Relaxed structures: P-43m Cu3NbSe4(100) on I-4 Cu2ZnSnSe4(001)

2 cells of Cu3NbSe4(100) on 2 of Cu2ZnSnSe4(001), with [01-1] along [110]; the film is strained by +1.0% and +1.0% in the plane and −0.3% along its normal. The learned potential PET-MAD placed the film on the substrate, for up to three pairs of terminations. DFT then relaxed up to 6 Å on each side of the interface, with the rest of the substrate held and the rest of the film rigid, and the same atoms of each slab alone.

The interface (40 Cu, 8 Nb, 64 Se, 8 Sn and 8 Zn atoms), relaxed in r2SCAN+rVV10:
128
Lattice="5.6784 5.6784 0 -5.6784 5.6784 0 0 0 57.6" pbc="T T F"
Se -4.012 4.203 7.122
Se 3.999 7.167 7.121
Se 1.232 4.433 7.212
Cu 5.663 5.675 7.183
Se -1.236 6.936 7.214
Zn 2.839 2.849 7.298
Cu 2.979 5.527 8.583
Cu -2.974 5.829 8.583
Sn -0.254 2.88 8.699
Sn 0.254 8.48 8.701
Se 1.417 1.478 10.14
Se -1.416 9.882 10.143
Se -1.632 4.43 10.2
Se 1.633 6.929 10.198
Zn 0 0 11.516
Cu -2.839 2.839 11.516
Cu 2.839 2.839 11.516
Zn 0 5.678 11.516
Se -1.366 1.518 12.875
Se 1.366 4.161 12.875
Se -1.366 7.196 12.875
Se 1.366 9.839 12.875
Cu 0 2.839 14.348
Sn -2.839 5.678 14.348
Sn 2.839 5.678 14.348
Cu 0 8.518 14.348
Se 1.322 1.473 15.822
Se -1.321 4.205 15.822
Se 1.322 7.151 15.822
Se -1.321 9.884 15.822
Cu 0 0 17.181
Zn -2.839 2.839 17.181
Zn 2.839 2.839 17.181
Cu 0 5.678 17.181
Se -4.205 4.357 18.54
Se 1.473 4.357 18.54
Se -1.473 7 18.54
Se 4.205 7 18.54
Sn 0 2.839 20.014
Cu -2.839 5.678 20.014
Cu 2.839 5.678 20.014
Sn 0 8.518 20.014
Se -1.518 4.312 21.488
Se 4.161 4.312 21.488
Se -4.161 7.045 21.488
Se 1.518 7.045 21.488
Cu -2.837 2.837 22.84
Zn -5.676 5.676 22.845
Cu -2.837 8.515 22.834
Zn 0.002 5.676 22.863
Se -1.373 1.507 24.196
Se 1.368 4.13 24.206
Se -1.368 7.216 24.205
Se 1.372 9.839 24.196
Cu 0.115 2.701 25.665
Sn 2.93 5.568 25.672
Sn -2.927 5.774 25.671
Cu -0.111 8.64 25.665
Se -1.302 4.192 27.003
Se 1.301 7.145 27.002
Se 1.266 1.369 27.261
Se -1.266 9.969 27.261
Zn 2.839 8.507 28.214
Cu -0.001 5.669 28.3
Cu -2.839 8.508 28.257
Se 1.405 4.26 29.768
Se -1.409 7.073 29.769
Se 4.252 7.089 29.816
Se 1.422 9.922 29.816
Nb -2.841 8.505 31.144
Cu -0.003 2.857 31.194
Cu -2.814 5.666 31.195
Cu 2.81 5.666 31.195
Cu -0.002 8.476 31.194
Nb 2.837 8.505 31.231
Se -1.415 4.255 32.611
Se -4.257 7.091 32.568
Se 1.41 7.078 32.61
Se -1.426 9.919 32.569
Cu -2.844 8.507 33.96
Cu 2.834 8.507 33.986
Se -4.253 4.253 35.365
Se 1.426 4.253 35.365
Se -1.434 7.084 35.365
Se 4.244 7.084 35.365
Cu -0.006 2.83 36.762
Cu -2.839 5.666 36.783
Cu 2.839 5.666 36.783
Nb -2.845 8.505 36.772
Cu -0.005 8.508 36.762
Nb 2.834 8.505 36.772
Se 1.412 1.414 38.178
Se -1.419 4.237 38.178
Se 1.412 7.092 38.178
Se -1.419 9.915 38.178
Cu -2.843 8.506 39.574
Cu 2.835 8.506 39.574
Se -4.253 4.253 40.972
Se 1.426 4.253 40.972
Se -1.434 7.084 40.972
Se 4.244 7.084 40.972
Cu -0.006 2.83 42.369
Cu -2.839 5.666 42.39
Cu 2.839 5.666 42.39
Nb -2.845 8.505 42.379
Cu -0.005 8.508 42.369
Nb 2.834 8.505 42.379
Se 1.412 1.414 43.785
Se -1.419 4.237 43.785
Se 1.412 7.092 43.785
Se -1.419 9.915 43.785
Cu -2.843 8.506 45.181
Cu 2.835 8.506 45.181
Se 4.248 7.084 46.541
Se 1.414 9.923 46.536
Se 1.426 4.232 46.603
Se -1.441 7.096 46.604
Nb 2.828 8.503 47.915
Cu 0.005 2.779 47.958
Cu 2.88 5.65 47.963
Cu -2.9 5.678 47.962
Cu -0.026 8.559 47.957
Nb -2.849 8.502 48.058
Se -1.409 4.264 49.348
Se -4.293 7.059 49.367
Se 1.391 7.064 49.354
Se -1.41 9.94 49.37
Cu 2.838 8.498 50.49

The strained slab of P-43m Cu3NbSe4(100) alone (24 Cu, 8 Nb and 32 Se atoms), relaxed in r2SCAN+rVV10:
64
Lattice="5.6784 5.6784 0 -5.6784 5.6784 0 0 0 35.84" pbc="T T F"
Cu 2.82 2.827 7.012
Se 1.386 4.264 8.143
Se -1.422 7.071 8.143
Se 4.263 7.065 8.123
Se 1.38 9.948 8.123
Nb 2.822 8.507 9.432
Cu -0.024 2.77 9.536
Cu -2.917 5.661 9.537
Cu 2.882 5.674 9.538
Cu -0.011 8.567 9.536
Nb 2.822 2.828 9.59
Se -1.446 4.24 10.886
Se 1.409 7.096 10.885
Se 1.396 1.405 10.966
Se 4.245 4.252 10.967
Cu 2.82 2.828 12.334
Cu 2.821 8.507 12.279
Se 1.412 4.252 13.702
Se -1.448 7.083 13.702
Se 4.231 7.083 13.702
Se 1.412 9.93 13.702
Cu -0.019 2.829 15.099
Nb 2.82 2.826 15.108
Cu -2.853 5.665 15.12
Cu 2.826 5.665 15.12
Cu -0.019 8.507 15.099
Nb 2.82 8.505 15.108
Se 1.399 1.413 16.515
Se -1.433 4.236 16.515
Se 1.399 7.091 16.515
Se -1.433 9.915 16.515
Cu 2.821 2.826 17.911
Cu 2.821 8.505 17.911
Se 1.412 4.252 19.309
Se -1.448 7.083 19.309
Se 4.231 7.083 19.309
Se 1.412 9.93 19.309
Cu -0.019 2.829 20.706
Nb 2.82 2.826 20.716
Cu -2.853 5.665 20.727
Cu 2.826 5.665 20.727
Cu -0.019 8.507 20.706
Nb 2.82 8.505 20.716
Se 1.399 1.413 22.122
Se -1.433 4.236 22.122
Se 1.399 7.091 22.122
Se -1.433 9.915 22.122
Cu 2.821 2.826 23.518
Cu 2.821 8.505 23.518
Se 1.412 4.231 24.94
Se -1.455 7.095 24.941
Se 4.234 7.083 24.878
Se 1.4 9.922 24.873
Cu -0.009 2.778 26.295
Cu 2.866 5.649 26.3
Cu -2.913 5.677 26.299
Nb 2.815 8.502 26.252
Cu -0.04 8.559 26.294
Nb 2.815 2.822 26.395
Se 1.372 1.38 27.704
Se -1.423 4.263 27.685
Se 4.255 4.261 27.707
Se 1.377 7.064 27.691
Cu 2.824 8.497 28.827

The interface (40 Cu, 8 Nb, 64 Se, 8 Sn and 8 Zn atoms), relaxed in r2SCAN+rVV10:
128
Lattice="5.6784 5.6784 0 -5.6784 5.6784 0 0 0 57.6" pbc="T T F"
Sn -0.953 7.682 6.559
Se 4.33 4.402 7.661
Se -2.01 4.738 7.793
Se -3.675 6.542 7.781
Se 1.361 7.194 7.811
Cu 2.204 5.085 8.398
Cu -2.692 8.42 8.99
Cu -2.834 2.926 9.182
Zn -5.531 5.641 9.172
Zn -0.181 5.694 9.159
Se -1.323 1.534 10.461
Se 1.364 4.113 10.472
Se -1.356 7.229 10.644
Se 1.363 9.806 10.65
Cu 0 2.839 12.03
Sn -2.839 5.678 12.03
Sn 2.839 5.678 12.03
Cu 0 8.518 12.03
Se 1.322 1.473 13.504
Se -1.321 4.205 13.504
Se 1.322 7.151 13.504
Se -1.321 9.884 13.504
Cu 0 0 14.863
Zn -2.839 2.839 14.863
Zn 2.839 2.839 14.863
Cu 0 5.678 14.863
Se -4.205 4.357 16.222
Se 1.473 4.357 16.222
Se -1.473 7 16.222
Se 4.205 7 16.222
Sn 0 2.839 17.695
Cu -2.839 5.678 17.695
Cu 2.839 5.678 17.695
Sn 0 8.518 17.695
Se -1.518 4.312 19.169
Se 4.161 4.312 19.169
Se -4.161 7.045 19.169
Se 1.518 7.045 19.169
Zn 0 0 20.528
Cu -2.839 2.839 20.528
Cu 2.839 2.839 20.528
Zn 0 5.678 20.528
Se -1.366 1.518 21.887
Se 1.366 4.161 21.887
Se -1.366 7.196 21.887
Se 1.366 9.839 21.887
Cu 0.002 2.838 23.35
Cu 0.001 8.516 23.349
Sn -2.838 5.677 23.372
Sn 2.841 5.678 23.367
Se 1.332 1.496 24.825
Se -1.325 4.183 24.825
Se 1.293 7.142 24.828
Se -1.287 9.894 24.827
Cu 0.015 0.018 26.213
Cu -0.007 5.66 26.213
Zn -2.738 8.442 26.192
Zn 2.747 8.594 26.193
Se 1.62 4.456 27.5
Se 4.069 6.902 27.501
Se -1.331 7.104 27.605
Se 1.341 9.933 27.604
Sn 0.005 2.841 28.465
Cu -2.844 5.689 28.592
Cu 0.005 8.518 28.947
Se 1.432 7.105 30.334
Se -1.415 9.934 30.336
Se -1.446 4.314 30.366
Se -4.214 7.046 30.367
Cu 2.855 2.862 31.742
Cu 0.05 5.689 31.746
Cu 5.646 5.671 31.747
Nb 0.009 8.52 31.73
Cu 2.842 8.498 31.74
Nb 0.009 2.841 31.765
Se -1.417 1.427 33.146
Se -4.244 4.271 33.134
Se 1.435 4.256 33.146
Se -1.416 7.09 33.135
Cu 0.007 2.843 34.525
Cu 0.008 8.522 34.527
Se 1.417 1.42 35.916
Se -1.401 4.266 35.916
Se 1.417 7.098 35.916
Se -1.401 9.945 35.916
Cu -2.832 2.843 37.314
Nb 0.007 2.841 37.323
Cu -5.666 5.68 37.334
Cu 0.013 5.68 37.334
Cu -2.832 8.522 37.314
Nb 0.007 8.519 37.323
Se -1.414 1.428 38.73
Se -4.246 4.251 38.73
Se 1.432 4.251 38.73
Se -1.414 7.106 38.73
Cu 0.008 2.841 40.125
Cu 0.008 8.519 40.125
Se 1.417 1.42 41.523
Se -1.401 4.266 41.524
Se 1.417 7.098 41.523
Se -1.401 9.945 41.524
Cu -2.832 2.843 42.921
Nb 0.007 2.841 42.93
Cu -5.666 5.68 42.942
Cu 0.013 5.68 42.942
Cu -2.832 8.522 42.921
Nb 0.007 8.519 42.93
Se -1.414 1.428 44.337
Se -4.246 4.251 44.337
Se 1.432 4.251 44.337
Se -1.414 7.106 44.337
Cu 0.008 2.841 45.733
Cu 0.008 8.519 45.733
Se -1.413 4.258 47.087
Se -4.258 7.098 47.093
Se 1.41 7.11 47.156
Se -1.401 9.924 47.154
Nb 0.002 2.838 48.466
Cu -2.853 2.895 48.508
Cu -5.625 5.664 48.515
Cu -0.048 5.692 48.513
Cu -2.822 8.471 48.509
Nb 0.002 8.515 48.61
Se -4.237 4.276 49.922
Se 1.443 4.278 49.899
Se -1.441 7.073 49.918
Se 4.243 7.078 49.905
Cu 0.011 2.834 51.041
